Relaxed structures: Pm-3m Cu3Au(100) on C2/m Ni3Sn4(001)

5 cells of Cu3Au(100) on 3 of Ni3Sn4(001), with [02-1] along [1-30]; the film is strained by +3.0% and +2.9% in the plane and −4.1% along its normal. The learned potential PET-MAD placed the film on the substrate, for up to three pairs of terminations. DFT then relaxed up to 6 Å on each side of the interface, with the rest of the substrate held and the rest of the film rigid, and the same atoms of each slab alone.

The interface (20 Au, 60 Cu, 27 Ni and 36 Sn atoms), relaxed in r2SCAN+rVV10:
143
Lattice="-6.0609 -6.0676 0 6.0609 -6.0676 0 0 0 40.96" pbc="T T F"
Sn -2.021 -9.985 6.782
Sn 2.02 -9.985 6.782
Sn 0 -3.917 6.782
Ni 0 -11.572 6.87
Ni -2.02 -5.504 6.87
Ni 2.02 -5.504 6.87
Sn -4.042 -7.096 7.242
Sn -0.002 -7.096 7.242
Sn 4.039 -7.096 7.242
Ni -0.001 -9.399 8.291
Ni -2.022 -3.331 8.291
Ni 2.019 -3.331 8.291
Sn 0 -11.771 9.317
Sn -2.02 -5.703 9.317
Sn 2.021 -5.703 9.317
Sn -2.021 -8.942 9.84
Sn 2.019 -8.942 9.84
Sn -0.001 -2.874 9.84
Ni -4.04 -7.268 10.007
Ni 0 -7.268 10.007
Ni 4.041 -7.268 10.007
Ni -2.02 -6.859 11.64
Ni 2.02 -6.859 11.64
Ni 0 -0.791 11.64
Sn -4.041 -5.152 11.756
Sn 0 -5.152 11.756
Sn 4.041 -5.152 11.756
Sn 0 -8.427 12.387
Sn -2.02 -2.36 12.387
Sn 2.02 -2.36 12.387
Ni 0 -10.773 13.329
Ni -2.02 -4.705 13.329
Ni 2.02 -4.705 13.329
Sn -2.02 -7.05 14.27
Sn 2.02 -7.05 14.27
Sn 0 -0.982 14.27
Sn -4.041 -4.257 14.902
Sn 0 -4.258 14.902
Sn 4.041 -4.257 14.902
Ni 0 -8.619 15.017
Ni -2.02 -2.551 15.017
Ni 2.02 -2.551 15.017
Ni -2.042 -8.197 16.676
Ni 2.035 -8.222 16.675
Ni 0.016 -2.139 16.688
Sn -4.024 -6.503 16.797
Sn -0.024 -6.532 16.806
Sn 4.048 -6.543 16.753
Sn -0.014 -9.784 17.315
Sn 2.006 -3.76 17.33
Sn -1.986 -3.746 17.385
Ni -6.042 -6.068 18.277
Ni 2.023 -6.127 18.29
Ni -2.055 -6.074 18.391
Sn 2.066 -8.466 19.35
Sn -2.1 -8.401 19.357
Sn 0.041 -2.317 19.366
Ni -0.041 -9.962 19.77
Sn 4.058 -5.662 19.77
Ni 1.971 -4.011 19.825
Sn 0.044 -5.858 19.924
Ni -1.869 -4.003 19.925
Sn -4.144 -5.634 20.007
Cu -0.475 -8.125 21.47
Cu -1.465 -2.092 21.522
Cu 1.672 -1.834 21.456
Cu 1.885 -7.048 21.639
Cu -2.062 -5.891 21.605
Cu 0.338 -3.981 21.67
Cu 3.522 -3.561 21.665
Cu -3.515 -3.543 21.698
Cu 0.188 -10.691 21.972
Cu 4.066 -5.863 22.205
Au -2.597 -7.682 23.41
Cu -0.227 -6.399 23.356
Au -1.509 -4.008 23.428
Cu -3.849 -5.306 23.476
Au 2.066 -5.132 23.46
Au -0.062 -0.592 23.497
Au 0.959 -8.814 23.554
Cu 3.348 -7.704 23.64
Cu 1.026 -2.835 23.715
Cu -1.385 -10.073 23.772
Cu 4.013 -5.883 25.249
Cu 0.455 -10.763 25.278
Cu -0.829 -8.197 25.322
Cu -4.389 -7.056 25.328
Cu 1.551 -6.998 25.291
Cu -2.035 -5.851 25.253
Cu 0.304 -4.671 25.292
Cu -3.273 -3.463 25.301
Cu 2.831 -3.417 25.324
Cu -0.866 -2.246 25.317
Cu -1.437 -10.1 27.078
Au 0.987 -8.886 27.078
Au -2.65 -7.673 27.078
Cu 3.411 -7.673 27.078
Cu -0.225 -6.459 27.078
Cu -3.862 -5.246 27.078
Au 2.199 -5.246 27.078
Au -1.437 -4.032 27.078
Cu 0.987 -2.818 27.078
Au -0.225 -0.392 27.078
Cu 0.381 -10.706 28.865
Cu -0.831 -8.279 28.865
Cu -4.468 -7.066 28.865
Cu 1.593 -7.066 28.865
Cu -2.043 -5.852 28.865
Cu 4.018 -5.852 28.865
Cu 0.381 -4.639 28.865
Cu -3.256 -3.425 28.865
Cu 2.805 -3.425 28.865
Cu -0.831 -2.212 28.865
Cu -1.44 -10.099 30.642
Au 0.986 -8.886 30.629
Au -2.65 -7.672 30.629
Cu 3.409 -7.672 30.642
Cu -0.228 -6.458 30.642
Cu -3.864 -5.245 30.642
Au 2.199 -5.245 30.629
Au -1.438 -4.032 30.629
Cu 0.984 -2.818 30.642
Au -0.226 -0.391 30.629
Cu 0.374 -10.705 32.422
Cu -0.83 -8.274 32.422
Cu -4.467 -7.06 32.422
Cu 1.586 -7.064 32.422
Cu -2.05 -5.851 32.422
Cu 4.018 -5.847 32.422
Cu 0.382 -4.633 32.422
Cu -3.255 -3.42 32.422
Cu 2.798 -3.424 32.422
Cu -0.838 -2.21 32.422
Cu -1.441 -10.096 34.058
Cu 3.408 -7.669 34.058
Cu -0.229 -6.455 34.058
Cu -3.865 -5.242 34.058
Cu 0.984 -2.815 34.058
Au 0.984 -8.886 34.204
Au -2.652 -7.673 34.204
Au 2.196 -5.246 34.204
Au -1.44 -4.032 34.204
Au -0.228 -0.392 34.204

The strained slab of Pm-3m Cu3Au(100) alone (20 Au and 60 Cu atoms), relaxed in r2SCAN+rVV10:
80
Lattice="-6.0609 -6.0676 0 6.0609 -6.0676 0 0 0 25.6" pbc="T T F"
Cu 0.384 -10.7 6.595
Cu -0.826 -8.275 6.594
Cu -4.463 -7.062 6.594
Cu 1.596 -7.06 6.595
Cu -2.04 -5.846 6.595
Cu 4.022 -5.848 6.594
Cu 0.386 -4.635 6.594
Cu -3.251 -3.421 6.594
Cu 2.809 -3.419 6.595
Cu -0.828 -2.206 6.595
Cu -1.432 -10.094 8.302
Au 0.994 -8.88 8.317
Au -2.643 -7.667 8.317
Cu 3.417 -7.667 8.302
Cu -0.22 -6.454 8.302
Cu -3.856 -5.24 8.302
Au 2.206 -5.24 8.317
Au -1.431 -4.026 8.317
Cu 0.992 -2.813 8.302
Au -0.219 -0.386 8.317
Cu 0.386 -10.7 10.105
Cu -0.824 -8.273 10.106
Cu -4.46 -7.059 10.106
Cu 1.599 -7.059 10.105
Cu -2.038 -5.846 10.105
Cu 4.025 -5.846 10.106
Cu 0.388 -4.632 10.106
Cu -3.248 -3.419 10.106
Cu 2.811 -3.419 10.105
Cu -0.826 -2.205 10.105
Cu -1.429 -10.093 11.88
Au 0.995 -8.88 11.88
Au -2.641 -7.666 11.88
Cu 3.42 -7.666 11.88
Cu -0.217 -6.452 11.88
Cu -3.853 -5.239 11.88
Au 2.208 -5.239 11.88
Au -1.429 -4.026 11.88
Cu 0.995 -2.812 11.88
Au -0.217 -0.385 11.88
Cu 0.389 -10.7 13.666
Cu -0.823 -8.273 13.666
Cu -4.459 -7.059 13.666
Cu 1.602 -7.059 13.666
Cu -2.035 -5.846 13.666
Cu 4.026 -5.846 13.666
Cu 0.389 -4.632 13.666
Cu -3.247 -3.419 13.666
Cu 2.814 -3.419 13.666
Cu -0.823 -2.205 13.666
Cu -1.431 -10.092 15.444
Au 0.995 -8.879 15.43
Au -2.642 -7.666 15.43
Cu 3.417 -7.665 15.444
Cu -0.219 -6.452 15.444
Cu -3.856 -5.238 15.444
Au 2.207 -5.239 15.43
Au -1.429 -4.025 15.43
Cu 0.993 -2.811 15.444
Au -0.217 -0.385 15.43
Cu 0.382 -10.698 17.223
Cu -0.822 -8.267 17.224
Cu -4.459 -7.053 17.224
Cu 1.595 -7.058 17.223
Cu -2.042 -5.844 17.223
Cu 4.027 -5.84 17.224
Cu 0.39 -4.627 17.224
Cu -3.247 -3.413 17.224
Cu 2.807 -3.417 17.223
Cu -0.83 -2.204 17.223
Cu -1.432 -10.089 18.86
Cu 3.416 -7.662 18.86
Cu -0.22 -6.449 18.86
Cu -3.857 -5.235 18.86
Cu 0.992 -2.808 18.86
Au 0.993 -8.88 19.006
Au -2.644 -7.666 19.006
Au 2.205 -5.239 19.006
Au -1.432 -4.026 19.006
Au -0.22 -0.385 19.006

The interface (20 Au, 60 Cu, 27 Ni and 36 Sn atoms), relaxed in r2SCAN+rVV10:
143
Lattice="-6.0609 -6.0676 0 6.0609 -6.0676 0 0 0 40.96" pbc="T T F"
Sn -2.021 -9.985 6.675
Sn 2.02 -9.985 6.675
Sn 0 -3.917 6.675
Ni 0 -11.572 6.763
Ni -2.02 -5.504 6.763
Ni 2.02 -5.504 6.763
Sn -4.042 -7.096 7.135
Sn -0.002 -7.096 7.135
Sn 4.039 -7.096 7.135
Ni -0.001 -9.399 8.184
Ni -2.022 -3.331 8.184
Ni 2.019 -3.331 8.184
Sn 0 -11.771 9.21
Sn -2.02 -5.703 9.21
Sn 2.021 -5.703 9.21
Sn -2.021 -8.942 9.733
Sn 2.019 -8.942 9.733
Sn -0.001 -2.874 9.733
Ni -4.04 -7.268 9.9
Ni 0 -7.268 9.9
Ni 4.041 -7.268 9.9
Ni -2.02 -6.859 11.533
Ni 2.02 -6.859 11.533
Ni 0 -0.791 11.533
Sn -4.041 -5.152 11.649
Sn 0 -5.152 11.649
Sn 4.041 -5.152 11.649
Sn 0 -8.427 12.28
Sn -2.02 -2.36 12.28
Sn 2.02 -2.36 12.28
Ni 0 -10.773 13.222
Ni -2.02 -4.705 13.222
Ni 2.02 -4.705 13.222
Sn -2.02 -7.05 14.163
Sn 2.02 -7.05 14.163
Sn 0 -0.982 14.163
Sn -4.041 -4.257 14.794
Sn 0 -4.258 14.794
Sn 4.041 -4.257 14.794
Ni 0 -8.619 14.91
Ni -2.02 -2.551 14.91
Ni 2.02 -2.551 14.91
Ni -2.039 -8.219 16.553
Ni 2.031 -8.215 16.558
Ni 0.018 -2.16 16.566
Sn 4.059 -6.55 16.671
Sn -4.03 -6.522 16.659
Sn -0.025 -6.533 16.67
Sn -0.003 -9.787 17.2
Sn 2.027 -3.757 17.245
Sn -1.998 -3.692 17.332
Ni -6.021 -6.1 18.193
Ni -2.07 -6.084 18.23
Ni 2.015 -6.135 18.184
Sn -2.087 -8.415 19.304
Sn 2.011 -8.399 19.315
Sn 0.141 -2.33 19.313
Ni -0.057 -9.94 19.625
Sn -0.074 -5.698 19.723
Sn 4.09 -5.659 19.719
Ni 1.987 -4.105 19.736
Sn -4.076 -5.489 19.792
Ni -1.944 -3.83 19.891
Au -1.127 -1.813 21.729
Cu -0.877 -8.003 21.788
Au 1.494 -6.689 21.774
Cu 0.215 -4.15 21.845
Cu 2.602 -9.187 21.88
Au -2.186 -5.583 21.855
Au 2.682 -2.973 21.884
Au 0.202 -10.44 22.035
Cu -4.664 -6.755 22.067
Cu 3.819 -5.431 22.242
Cu 0.849 -8.499 23.649
Cu -0.364 -6.121 23.609
Cu -1.603 -3.678 23.613
Cu -1.583 -9.624 23.725
Cu 3.208 -7.393 23.659
Cu -2.748 -7.315 23.7
Cu 5.661 -6.211 23.73
Cu -3.965 -4.897 23.706
Cu 1.919 -4.826 23.651
Cu 0.758 -2.478 23.66
Au 0.22 -10.358 25.443
Cu 3.831 -5.49 25.386
Cu 0.196 -4.286 25.445
Cu 2.633 -9.144 25.451
Cu -0.978 -7.91 25.485
Cu -4.631 -6.718 25.456
Au 1.424 -6.691 25.45
Au -2.182 -5.493 25.462
Au 2.616 -3.064 25.459
Au -1.029 -1.888 25.476
Cu -1.612 -9.744 27.23
Cu 0.812 -8.531 27.23
Cu -2.824 -7.317 27.23
Cu 3.236 -7.317 27.23
Cu -0.4 -6.104 27.23
Cu 5.661 -6.104 27.23
Cu -4.037 -4.89 27.23
Cu 2.024 -4.89 27.23
Cu -1.612 -3.677 27.23
Cu 0.812 -2.463 27.23
Au 0.206 -10.351 29.016
Cu 2.63 -9.138 29.016
Cu -1.006 -7.924 29.016
Cu -4.643 -6.711 29.016
Au 1.418 -6.711 29.016
Au -2.218 -5.497 29.016
Cu 3.842 -5.497 29.016
Cu 0.206 -4.284 29.016
Au 2.63 -3.07 29.016
Au -1.006 -1.857 29.016
Cu -1.613 -9.745 30.791
Cu 0.81 -8.531 30.792
Cu -2.827 -7.317 30.792
Cu 3.236 -7.318 30.791
Cu -0.401 -6.105 30.791
Cu 5.659 -6.104 30.792
Cu -4.037 -4.891 30.791
Cu 2.022 -4.89 30.792
Cu -1.615 -3.677 30.792
Cu 0.812 -2.464 30.791
Au 0.204 -10.352 32.58
Cu 2.627 -9.139 32.594
Cu -1.009 -7.925 32.594
Cu -4.646 -6.712 32.594
Au 1.417 -6.711 32.58
Au -2.22 -5.498 32.58
Cu 3.84 -5.498 32.594
Cu 0.203 -4.285 32.594
Au 2.629 -3.071 32.58
Au -1.008 -1.857 32.58
Cu -1.615 -9.745 34.303
Cu 0.809 -8.531 34.303
Cu -2.828 -7.318 34.303
Cu 3.234 -7.318 34.303
Cu -0.403 -6.105 34.303
Cu 5.657 -6.104 34.303
Cu -4.039 -4.891 34.303
Cu 2.021 -4.891 34.303
Cu -1.616 -3.677 34.303
Cu 0.81 -2.464 34.303

The strained slab of Pm-3m Cu3Au(100) alone (20 Au and 60 Cu atoms), relaxed in r2SCAN+rVV10:
80
Lattice="-6.0609 -6.0676 0 6.0609 -6.0676 0 0 0 25.6" pbc="T T F"
Au 0.219 -10.357 6.582
Au 1.431 -6.717 6.582
Au -2.205 -5.503 6.582
Au 2.643 -3.076 6.582
Au -0.993 -1.863 6.582
Cu 2.643 -9.144 6.71
Cu -0.993 -7.93 6.71
Cu -4.63 -6.717 6.71
Cu 3.855 -5.503 6.71
Cu 0.219 -4.29 6.71
Cu -1.599 -9.751 8.358
Cu 0.825 -8.537 8.358
Cu -2.812 -7.323 8.358
Cu 3.25 -7.324 8.358
Cu -0.387 -6.11 8.358
Cu 5.673 -6.11 8.358
Cu -4.023 -4.897 8.358
Cu 2.037 -4.896 8.358
Cu -1.6 -3.683 8.358
Cu 0.825 -2.47 8.358
Cu 2.644 -9.144 10.139
Cu -0.993 -7.931 10.139
Cu -4.629 -6.717 10.139
Cu 3.856 -5.503 10.139
Cu 0.22 -4.29 10.139
Au 0.22 -10.358 10.171
Au 1.432 -6.717 10.171
Au -2.205 -5.503 10.171
Au 2.644 -3.076 10.171
Au -0.992 -1.863 10.171
Cu -1.598 -9.751 11.932
Cu 0.826 -8.537 11.932
Cu -2.81 -7.324 11.932
Cu 3.251 -7.324 11.932
Cu -0.386 -6.11 11.932
Cu 5.675 -6.11 11.932
Cu -4.023 -4.897 11.932
Cu 2.038 -4.897 11.932
Cu -1.598 -3.683 11.932
Cu 0.826 -2.47 11.932
Au 0.22 -10.357 13.719
Cu 2.644 -9.144 13.719
Cu -0.992 -7.931 13.719
Cu -4.629 -6.717 13.719
Au 1.432 -6.717 13.719
Au -2.204 -5.503 13.719
Cu 3.857 -5.503 13.719
Cu 0.22 -4.29 13.719
Au 2.644 -3.076 13.719
Au -0.992 -1.863 13.719
Cu -1.599 -9.752 15.494
Cu 0.824 -8.537 15.494
Cu -2.813 -7.324 15.494
Cu 3.25 -7.324 15.494
Cu -0.387 -6.111 15.494
Cu 5.673 -6.11 15.494
Cu -4.023 -4.897 15.494
Cu 2.036 -4.897 15.494
Cu -1.601 -3.683 15.494
Cu 0.826 -2.47 15.494
Au 0.219 -10.358 17.283
Cu 2.641 -9.145 17.297
Cu -0.995 -7.932 17.297
Cu -4.632 -6.718 17.297
Au 1.431 -6.717 17.283
Au -2.206 -5.504 17.283
Cu 3.854 -5.505 17.297
Cu 0.217 -4.291 17.297
Au 2.643 -3.077 17.283
Au -0.994 -1.863 17.283
Cu -1.601 -9.752 19.006
Cu 0.823 -8.538 19.006
Cu -2.814 -7.324 19.006
Cu 3.248 -7.324 19.006
Cu -0.388 -6.111 19.006
Cu 5.671 -6.111 19.006
Cu -4.025 -4.897 19.006
Cu 2.035 -4.897 19.006
Cu -1.602 -3.684 19.006
Cu 0.824 -2.47 19.006
